Relaxed structures from a DFT study of Cl at the asymmetric 52.2° grain boundary (3 -4 0)/(2 -11 10) (Σ75) in CsCl-type RuAl

They can include metastable forms and reference structures, such as a clean host or a free molecule. Learned potentials proposed many of the starting structures, and made any amorphous part.

A form of the boundary (Al155Cl8Ru155), relaxed in r2SCAN:
318
Lattice="8.9491 0 0.0041 -2.983 14.9152 0.0107 0.3368 -4.3738 32.8921" pbc="T T T"
Al 0.002 5.384 0.347
Al 2.996 5.388 0.388
Al 5.992 5.383 0.354
Ru 1.505 3.289 0.591
Ru 4.489 3.288 0.596
Ru 7.478 3.286 0.58
Al 0.008 1.194 0.871
Al 2.981 1.193 0.881
Al 5.978 1.2 0.868
Ru -1.504 14.015 1.233
Ru 1.482 14.031 1.205
Ru 4.468 14.031 1.213
Al -0.011 11.936 1.492
Al 2.965 11.95 1.485
Al 5.936 11.936 1.494
Ru 1.498 9.826 1.71
Ru 4.431 9.825 1.707
Ru -1.501 9.83 1.753
Al 2.985 7.742 2.14
Al 0.009 7.761 2.139
Al 5.972 7.762 2.143
Ru 1.498 5.684 2.441
Ru 4.502 5.696 2.435
Ru 7.486 5.706 2.437
Al 6.018 3.585 2.642
Al 0.013 3.567 2.651
Al 2.988 3.575 2.665
Ru 1.492 1.469 2.974
Ru 4.485 1.488 2.962
Ru 7.468 1.476 2.959
Al -0.002 14.337 3.331
Al 2.96 14.339 3.318
Al 5.946 14.325 3.347
Ru -1.532 12.203 3.593
Ru 1.472 12.263 3.578
Ru 4.427 12.262 3.59
Al 0.095 10.149 3.709
Al 5.827 10.15 3.676
Al 2.934 10.139 3.755
Ru 1.518 8.055 4.296
Ru 4.468 8.083 4.3
Ru -1.466 8.166 4.327
Al 3.002 5.987 4.543
Al 6.03 6.033 4.527
Al 0.058 6.007 4.562
Ru 4.542 3.884 4.709
Ru 1.496 3.831 4.766
Ru 7.534 3.883 4.777
Al 5.997 1.875 4.936
Al -0.011 1.741 5.009
Al 2.999 1.766 4.992
Ru 1.483 -0.272 5.499
Ru 4.463 -0.306 5.527
Ru 7.382 -0.312 5.51
Ru -1.589 10.346 5.645
Al -0.059 12.543 5.591
Al 2.906 12.523 5.695
Al 5.891 12.561 5.667
Ru 4.415 10.422 5.837
Ru 1.415 10.425 5.915
Al 5.996 8.25 6.484
Al 0.121 8.261 6.489
Al 2.987 8.307 6.452
Al 3.097 4.159 6.569
Al 6.049 4.274 6.653
Ru 4.553 6.227 6.728
Ru -1.352 6.263 6.714
Al 0.06 4.18 6.78
Ru 1.634 6.154 6.895
Cl 5.932 0.823 7.048
Al 0.008 -0.108 7.535
Al 2.926 -0.128 7.62
Ru -0.355 10.519 7.732
Ru 5.929 10.48 7.804
Al 2.941 10.841 7.838
Ru -1.612 12.672 7.832
Ru 1.183 12.675 7.807
Ru 4.446 12.831 7.867
Cl -0.112 2.068 8.256
Cl 3.11 2.545 8.268
Cl 6.111 3.341 8.743
Al 6.29 6.289 8.819
Al 2.286 4.844 8.996
Ru -0.925 8.312 9.029
Ru -0.2 5.455 9.054
Ru 3.841 6.906 9.053
Al 1.39 7.403 9.239
Ru 3.273 9.307 9.642
Al 5.685 8.832 9.661
Al 0.856 10.187 9.849
Ru 0.208 -1.275 10.005
Ru -1.702 10.928 9.973
Al 4.758 11.478 10.021
Ru 2.339 12.226 9.953
Al -0.227 12.954 10.082
Al 6.726 -0.616 10.236
Ru 4.18 0.053 10.219
Al 1.703 0.721 10.568
Ru 8.178 1.507 10.594
Ru 3.121 2.848 10.655
Al 5.617 2.12 10.785
Ru 7.205 4.294 10.773
Al 0.684 3.618 10.962
Al 4.559 5.022 11.066
Ru 2.1 5.727 11.185
Ru 6.095 7.026 11.258
Al -0.356 6.452 11.353
Al 3.654 7.747 11.621
Ru 1.177 8.471 11.564
Al -1.299 9.106 11.705
Ru 5.18 9.849 11.863
Al 2.708 10.539 11.92
Ru 0.216 11.272 12
Al 4.694 -1.548 12.222
Al -2.319 12.004 12.153
Ru 4.177 12.647 12.196
Ru 2.2 -0.903 12.367
Al 8.669 -0.202 12.441
Ru 6.197 0.499 12.546
Al 3.675 1.183 12.606
Ru 1.176 1.9 12.778
Al 7.622 2.628 12.826
Ru 5.109 3.302 12.913
Al 2.636 3.994 13.025
Ru 0.139 4.699 13.166
Al 6.624 5.363 13.189
Ru 4.142 6.056 13.387
Al 1.647 6.786 13.49
Ru -0.847 7.474 13.579
Al 5.64 8.134 13.668
Ru 3.151 8.87 13.821
Al 0.677 9.556 13.871
Ru -1.802 10.251 13.973
Al 4.66 10.962 14.097
Ru 2.178 11.664 14.17
Al -0.312 12.343 14.283
Ru 0.193 -1.857 14.387
Al 6.654 -1.165 14.461
Ru 4.171 -0.487 14.528
Al 1.682 0.215 14.648
Ru 8.143 0.925 14.74
Al 5.644 1.611 14.81
Ru 3.158 2.299 14.923
Al 0.67 3.013 15.051
Ru 7.122 3.697 15.126
Al 4.643 4.376 15.252
Ru 2.156 5.089 15.339
Al -0.326 5.781 15.462
Ru 6.142 6.461 15.544
Al 3.653 7.166 15.681
Ru 1.161 7.879 15.775
Al -1.324 8.561 15.874
Ru 5.143 9.252 15.967
Al 2.66 9.966 16.087
Ru 0.18 10.643 16.166
Al -2.305 11.33 16.25
Al 4.651 -2.174 16.448
Ru 4.155 12.05 16.351
Ru 2.163 -1.482 16.545
Al 8.623 -0.762 16.646
Ru 6.138 -0.075 16.729
Al 3.658 0.602 16.809
Ru 1.175 1.316 16.929
Al 7.642 2.007 17.021
Ru 5.157 2.689 17.12
Al 2.665 3.402 17.215
Ru 0.176 4.107 17.351
Al 6.644 4.787 17.434
Ru 4.162 5.479 17.556
Al 1.676 6.192 17.644
Ru -0.804 6.871 17.77
Al 5.648 7.555 17.845
Ru 3.16 8.269 17.972
Al 0.674 8.957 18.086
Ru -1.824 9.643 18.156
Al 4.636 10.353 18.247
Ru 2.147 11.055 18.368
Al -0.336 11.733 18.435
Ru 6.125 12.425 18.509
Al 6.63 -1.775 18.612
Ru 4.14 -1.096 18.726
Al 1.658 -0.394 18.798
Ru 8.12 0.317 18.922
Al 5.641 1.012 19.024
Ru 3.167 1.698 19.074
Al 0.678 2.434 19.227
Ru 7.165 3.094 19.316
Al 4.671 3.782 19.406
Ru 2.176 4.512 19.509
Al -0.306 5.205 19.706
Ru 6.179 5.869 19.73
Al 3.682 6.574 19.871
Ru 1.209 7.266 19.983
Al -1.304 7.94 20.069
Ru 5.142 8.668 20.117
Al 2.643 9.385 20.29
Ru 0.122 10.069 20.35
Al -2.351 10.77 20.455
Ru 4.118 11.471 20.529
Ru 2.141 -2.079 20.699
Al 8.637 -1.436 20.742
Al 1.624 12.116 20.673
Ru 6.102 -0.704 20.896
Al 3.61 0.029 20.975
Ru 1.138 0.719 21.032
Al 7.617 1.462 21.191
Ru 5.141 2.097 21.332
Al 2.664 2.821 21.275
Al 6.674 4.116 21.543
Ru 0.223 3.542 21.637
Ru 4.219 4.84 21.711
Al 1.759 5.546 21.829
Al 5.634 6.95 21.933
Ru -0.887 6.274 22.122
Al 0.701 8.448 22.11
Ru 3.197 7.72 22.24
Ru -1.86 9.061 22.302
Al 4.615 9.847 22.328
Ru 2.138 10.515 22.676
Al -0.408 11.184 22.659
Al 6.545 -2.386 22.814
Ru 3.979 -1.658 22.943
Al 1.56 -0.91 22.875
Ru 8.02 -0.36 22.923
Ru 6.11 11.843 22.89
Al 5.462 0.381 23.046
Al 0.633 1.736 23.235
Ru 3.045 1.261 23.254
Al 4.928 3.165 23.656
Ru 2.477 3.662 23.843
Ru 6.518 5.113 23.842
Ru 7.243 2.256 23.866
Al 4.032 5.724 23.9
Al 0.028 4.278 24.077
Cl 0.207 7.227 24.152
Cl 3.208 8.023 24.628
Cl 6.43 8.5 24.639
Ru 1.872 -2.263 25.029
Ru 5.135 -2.107 25.089
Ru 7.93 -2.104 25.064
Al 3.377 -0.273 25.058
Ru 0.389 0.087 25.091
Ru 6.673 0.049 25.163
Al 3.392 10.696 25.276
Al 6.31 10.676 25.361
Cl 0.386 9.745 25.848
Ru 4.684 4.414 26.001
Al 6.258 6.388 26.116
Ru -1.279 4.305 26.177
Ru 1.766 4.341 26.168
Al 0.269 6.294 26.243
Al 3.221 6.409 26.326
Al 0.322 2.318 26.411
Al 3.331 2.261 26.444
Al 6.197 2.307 26.407
Ru 4.903 0.143 26.981
Ru 1.903 0.146 27.059
Al 0.427 -1.993 27.228
Al 3.412 -1.955 27.2
Al 6.377 -1.975 27.305
Ru 7.907 0.222 27.25
Ru 4.835 10.84 27.397
Ru -1.064 10.88 27.386
Ru 1.855 10.874 27.369
Al 3.319 8.802 27.904
Al 6.329 8.827 27.886
Al 0.321 8.693 27.959
Ru -1.216 6.685 28.118
Ru 4.822 6.737 28.129
Ru 1.776 6.684 28.186
Al 6.26 4.561 28.333
Al 0.288 4.535 28.369
Al 3.316 4.581 28.353
Ru 7.784 2.402 28.568
Ru 1.85 2.485 28.595
Ru 4.801 2.513 28.6
Al 3.384 0.429 29.141
Al 0.491 0.418 29.22
Al 6.223 0.419 29.186
Ru 1.891 -1.694 29.306
Ru 4.846 -1.695 29.317
Ru 7.85 -1.635 29.302
Al 0.372 -3.757 29.548
Al 3.358 -3.771 29.577
Al 6.32 -3.769 29.564
Ru -1.15 9.092 29.936
Ru 1.833 9.08 29.933
Ru 4.826 9.099 29.922
Al 3.33 6.993 30.231
Al 6.305 7.001 30.244
Al 0.3 6.982 30.254
Ru -1.168 4.862 30.459
Ru 1.816 4.872 30.461
Ru 4.82 4.884 30.454
Al 0.346 2.806 30.752
Al 3.333 2.826 30.756
Al 6.309 2.807 30.757
Ru 7.819 0.738 31.142
Ru 1.887 0.743 31.189
Ru 4.82 0.742 31.186
Al 0.382 -1.368 31.402
Al 3.353 -1.382 31.411
Al 6.33 -1.368 31.404
Ru 1.85 -3.463 31.683
Ru 4.836 -3.463 31.69
Ru 7.823 -3.447 31.663
Al 0.34 9.368 32.027
Al 3.337 9.375 32.014
Al 6.31 9.374 32.025
Ru -1.159 7.281 32.315
Ru 1.829 7.28 32.299
Ru 4.813 7.279 32.304
Al 0.327 5.185 32.542
Al 3.322 5.18 32.508
Al 6.316 5.183 32.549
Ru -1.155 3.084 32.892
Ru 1.827 3.083 32.891
Ru 4.828 3.111 32.897

A form of the boundary (Al155Cl8Ru155), relaxed in r2SCAN:
318
Lattice="8.9491 0 -0.0048 -2.983 14.9152 0.0018 -0.0177 -4.6761 32.7894" pbc="T T T"
Ru -1.492 7.458 0
Ru 1.502 7.46 0.005
Ru 4.447 7.455 -0.005
Al 0.022 5.384 0.348
Al 2.992 5.373 0.323
Al 5.961 5.379 0.335
Ru 1.504 3.279 0.57
Ru 4.482 3.275 0.571
Ru 7.468 3.279 0.569
Al 0.003 1.192 0.866
Al 2.984 1.188 0.869
Al 5.969 1.189 0.861
Ru -1.499 14.028 1.233
Ru 1.483 14.028 1.239
Ru 4.466 14.029 1.223
Al -0.008 11.946 1.517
Al 2.958 11.945 1.515
Al 5.961 11.946 1.506
Ru -1.51 9.828 1.725
Ru 4.486 9.843 1.741
Ru 1.474 9.842 1.767
Al 0.028 7.761 2.133
Al 2.985 7.767 2.141
Al 5.955 7.755 2.124
Ru 1.51 5.695 2.424
Ru 4.473 5.69 2.398
Ru 7.482 5.695 2.391
Al 0.019 3.561 2.626
Al 2.979 3.564 2.636
Al 5.993 3.584 2.618
Ru 1.489 1.459 2.97
Ru 4.473 1.475 2.965
Ru 7.459 1.47 2.961
Al 5.943 14.328 3.348
Al -0.006 14.322 3.37
Al 2.96 14.326 3.351
Ru -1.516 12.242 3.601
Ru 4.466 12.255 3.583
Al -0.103 10.132 3.746
Al 3.016 10.144 3.705
Ru 1.453 12.217 3.659
Al 5.986 10.129 3.791
Ru -1.462 8.055 4.228
Ru 4.469 8.089 4.275
Ru 1.52 8.119 4.354
Al 0.056 6.014 4.528
Al 2.988 6.015 4.521
Al 6.001 6.009 4.455
Ru 1.496 3.85 4.734
Ru 4.505 3.878 4.687
Ru 7.513 3.889 4.718
Al 5.987 1.889 4.904
Al -0.007 1.776 5.01
Al 2.962 1.757 4.996
Ru 1.391 -0.274 5.532
Ru 4.433 -0.311 5.63
Ru 7.435 -0.294 5.585
Al 2.99 12.544 5.61
Al 5.903 12.51 5.631
Al -0.089 12.595 5.691
Ru 1.462 10.378 5.769
Ru 4.361 10.385 5.839
Ru -1.485 10.42 5.953
Al 6.046 8.314 6.308
Al 0.001 8.312 6.447
Al 3.082 4.239 6.553
Al 6.023 4.267 6.602
Ru 4.559 6.268 6.638
Al 3.014 8.288 6.625
Al 0.03 4.217 6.699
Ru -1.422 6.249 6.663
Ru 1.575 6.184 6.862
Cl 5.958 0.936 6.997
Al 2.597 0.024 7.694
Ru 2.738 10.743 7.807
Al 5.765 10.675 7.756
Ru 0.206 11.039 7.824
Ru -1.759 12.725 7.795
Ru -0.052 -0.033 7.942
Ru 4.334 12.783 7.859
Al 1.659 13.323 7.945
Cl -0.238 2.309 8.14
Cl 2.977 2.59 8.217
Cl 5.904 3.364 8.715
Al 6.15 6.234 8.738
Ru -1.115 8.23 8.822
Al 2.091 4.76 8.958
Ru -0.364 5.371 8.997
Ru 3.69 6.758 9.006
Al 1.215 7.295 9.239
Al 5.471 8.692 9.592
Ru 3.007 9.205 9.558
Ru -1.944 10.723 9.816
Al 0.545 9.948 9.895
Al 4.496 11.338 10.015
Ru 2.058 12.015 9.969
Al -0.414 12.73 10.031
Ru 5.953 13.427 10.01
Ru 3.968 -0.099 10.12
Al 6.48 -0.758 10.174
Ru 8.02 1.327 10.315
Al 1.512 0.55 10.434
Ru 2.944 2.699 10.623
Al 5.442 1.957 10.692
Ru 7.022 4.136 10.767
Al 0.493 3.476 10.909
Al 4.376 4.885 11.012
Ru 1.91 5.573 11.161
Ru 5.941 6.882 11.194
Al -0.535 6.28 11.325
Al 3.48 7.571 11.551
Ru 0.996 8.301 11.583
Al -1.499 8.977 11.666
Ru 4.967 9.674 11.797
Al 2.499 10.387 11.909
Ru 0.01 11.11 12.005
Al -2.497 11.773 12.079
Ru 3.979 12.498 12.146
Al 4.477 -1.7 12.199
Ru 1.977 -1.072 12.287
Al 8.465 -0.339 12.358
Ru 5.997 0.339 12.458
Al 3.479 1.018 12.545
Ru 0.989 1.735 12.671
Al 7.441 2.443 12.732
Ru 4.927 3.139 12.842
Al 2.45 3.832 12.979
Ru -0.057 4.527 13.129
Al 6.432 5.209 13.138
Ru 3.958 5.9 13.335
Al 1.456 6.611 13.471
Ru -1.037 7.317 13.538
Al 5.449 7.976 13.617
Ru 2.961 8.698 13.775
Al 0.479 9.396 13.861
Ru -2.002 10.084 13.947
Al 4.461 10.794 14.039
Ru 1.981 11.499 14.139
Al -0.513 12.186 14.245
Ru -0.005 -2.022 14.311
Al 6.454 -1.329 14.399
Ru 3.971 -0.641 14.473
Al 1.485 0.055 14.574
Ru 7.949 0.757 14.66
Al 5.453 1.447 14.736
Ru 2.965 2.135 14.861
Al 0.482 2.832 14.979
Ru 6.935 3.532 15.056
Al 4.452 4.211 15.184
Ru 1.963 4.918 15.296
Al -0.522 5.623 15.42
Ru 5.945 6.302 15.499
Al 3.456 7.005 15.631
Ru 0.964 7.71 15.745
Al -1.518 8.394 15.842
Ru 4.949 9.091 15.922
Al 2.463 9.795 16.038
Ru -0.022 10.481 16.133
Al -2.503 11.179 16.212
Ru 3.96 11.88 16.296
Al 4.457 -2.338 16.395
Ru 1.97 -1.641 16.494
Al 8.434 -0.939 16.577
Ru 5.953 -0.241 16.656
Al 3.468 0.445 16.751
Ru 0.982 1.149 16.867
Al 7.449 1.846 16.947
Ru 4.966 2.529 17.044
Al 2.475 3.235 17.159
Ru -0.014 3.938 17.291
Al 6.453 4.617 17.37
Ru 3.968 5.321 17.494
Al 1.478 6.028 17.606
Ru -1.004 6.708 17.733
Al 5.448 7.407 17.81
Ru 2.965 8.104 17.929
Al 0.478 8.793 18.054
Ru -2.018 9.482 18.129
Al 4.446 10.184 18.216
Ru 1.96 10.881 18.317
Al -0.523 11.568 18.39
Al 6.444 -1.946 18.544
Ru 5.936 12.261 18.479
Ru 3.95 -1.259 18.65
Al 1.47 -0.555 18.75
Ru 7.932 0.156 18.842
Al 5.452 0.844 18.928
Ru 2.97 1.541 19.014
Al 0.481 2.264 19.173
Ru 6.968 2.922 19.251
Al 4.475 3.629 19.318
Ru 1.972 4.34 19.455
Al -0.501 5.031 19.652
Ru 5.988 5.712 19.661
Al 3.481 6.407 19.811
Ru 1.004 7.101 19.947
Al -1.51 7.797 20.057
Ru 4.942 8.504 20.118
Al 2.452 9.222 20.245
Ru -0.066 9.901 20.331
Al -2.534 10.579 20.431
Ru 3.953 11.312 20.503
Ru 1.951 -2.259 20.644
Al 1.454 11.94 20.591
Al 8.428 -1.533 20.711
Ru 5.92 -0.87 20.785
Al 3.432 -0.148 20.881
Ru 0.964 0.566 20.993
Al 7.43 1.262 21.124
Ru 4.935 1.938 21.206
Al 2.451 2.668 21.238
Al 6.465 3.96 21.465
Ru -0.01 3.358 21.596
Ru 4.021 4.666 21.628
Al 1.554 5.354 21.777
Al 5.438 6.763 21.881
Ru -1.092 6.104 22.022
Al 0.489 8.283 22.097
Ru 2.987 7.541 22.167
Al 4.418 9.69 22.356
Ru -2.09 8.912 22.475
Al -0.55 10.998 22.615
Ru 1.963 10.339 22.67
Ru -0.023 -3.187 22.78
Al 6.345 -2.491 22.758
Ru 3.872 -1.776 22.82
Al 1.435 -1.099 22.774
Al 5.386 0.291 22.894
Ru 7.875 -0.484 22.973
Ru 2.924 1.034 23.231
Al 0.46 1.548 23.197
Al 4.716 2.944 23.55
Ru 2.24 3.481 23.783
Ru 6.295 4.869 23.792
Al 3.84 5.479 23.832
Ru 7.046 2.01 23.968
Al -0.219 4.005 24.051
Cl 0.027 6.876 24.075
Cl 2.954 7.65 24.572
Cl 6.169 7.931 24.65
Al 4.272 -3.084 24.845
Ru 5.983 10.272 24.848
Ru 1.597 -2.544 24.931
Ru 7.689 -2.485 24.995
Ru 5.725 -0.799 24.966
Ru 3.192 -0.504 24.982
Al 0.166 -0.435 25.034
Al 3.334 10.216 25.096
Cl -0.028 9.304 25.792
Ru 4.356 4.056 25.927
Ru 7.352 3.991 26.126
Al 5.9 6.022 26.091
Al 2.916 1.951 26.164
Ru 1.372 3.971 26.152
Al -0.092 5.972 26.187
Al 2.849 6 26.236
Al 5.93 1.927 26.342
Al -0.115 1.926 26.482
Ru 7.416 -0.18 26.837
Ru 1.569 -0.146 26.95
Ru 4.468 -0.138 27.02
Al 6.019 -2.355 27.099
Al 0.028 -2.271 27.158
Al 2.94 -2.305 27.179
Ru -1.505 10.534 27.204
Ru 1.497 10.551 27.16
Ru 4.54 10.513 27.258
Al 2.969 8.483 27.794
Al 5.938 8.463 27.78
Al -0.056 8.35 27.885
Ru -1.582 6.35 28.072
Ru 1.426 6.361 28.102
Ru 4.434 6.389 28.056
Al -0.07 4.23 28.334
Al 2.943 4.224 28.269
Al 5.875 4.225 28.261
Ru 4.411 2.121 28.435
Ru 1.461 2.15 28.514
Ru 7.393 2.184 28.561
Al -0.055 0.11 28.999
Al 6.034 0.108 29.043
Ru 4.478 -1.978 29.131
Al 2.914 0.096 29.084
Ru 1.464 -2.016 29.207
Ru 7.447 -2.003 29.188
Al -0.012 -4.089 29.442
Al 2.971 -4.086 29.438
Al 5.937 -4.083 29.419
Ru -1.528 8.77 29.828
Ru 1.458 8.764 29.825
Ru 4.441 8.78 29.819
Al -0.062 6.656 30.171
Al 2.952 6.676 30.154
Al 5.912 6.679 30.163
Ru -1.552 4.544 30.399
Ru 1.457 4.55 30.391
Ru 4.421 4.545 30.366
Al 2.945 2.472 30.648
Al -0.024 2.485 30.665
Al 5.902 2.479 30.656
Ru 1.445 0.396 31.048
Ru 4.457 0.397 31.023
Ru 7.441 0.412 31.065
Al -0.031 -1.707 31.283
Al 2.973 -1.706 31.274
Al 5.939 -1.707 31.273
Ru 1.464 -3.789 31.566
Ru 4.448 -3.789 31.55
Ru 7.43 -3.788 31.557
Al 5.927 9.047 31.924
Al -0.038 9.05 31.929
Al 2.946 9.052 31.921
Ru -1.537 6.961 32.221
Ru 1.449 6.964 32.218
Ru 4.427 6.961 32.22
Al 5.909 4.856 32.441
Al -0.03 4.86 32.454
Al 2.939 4.866 32.466
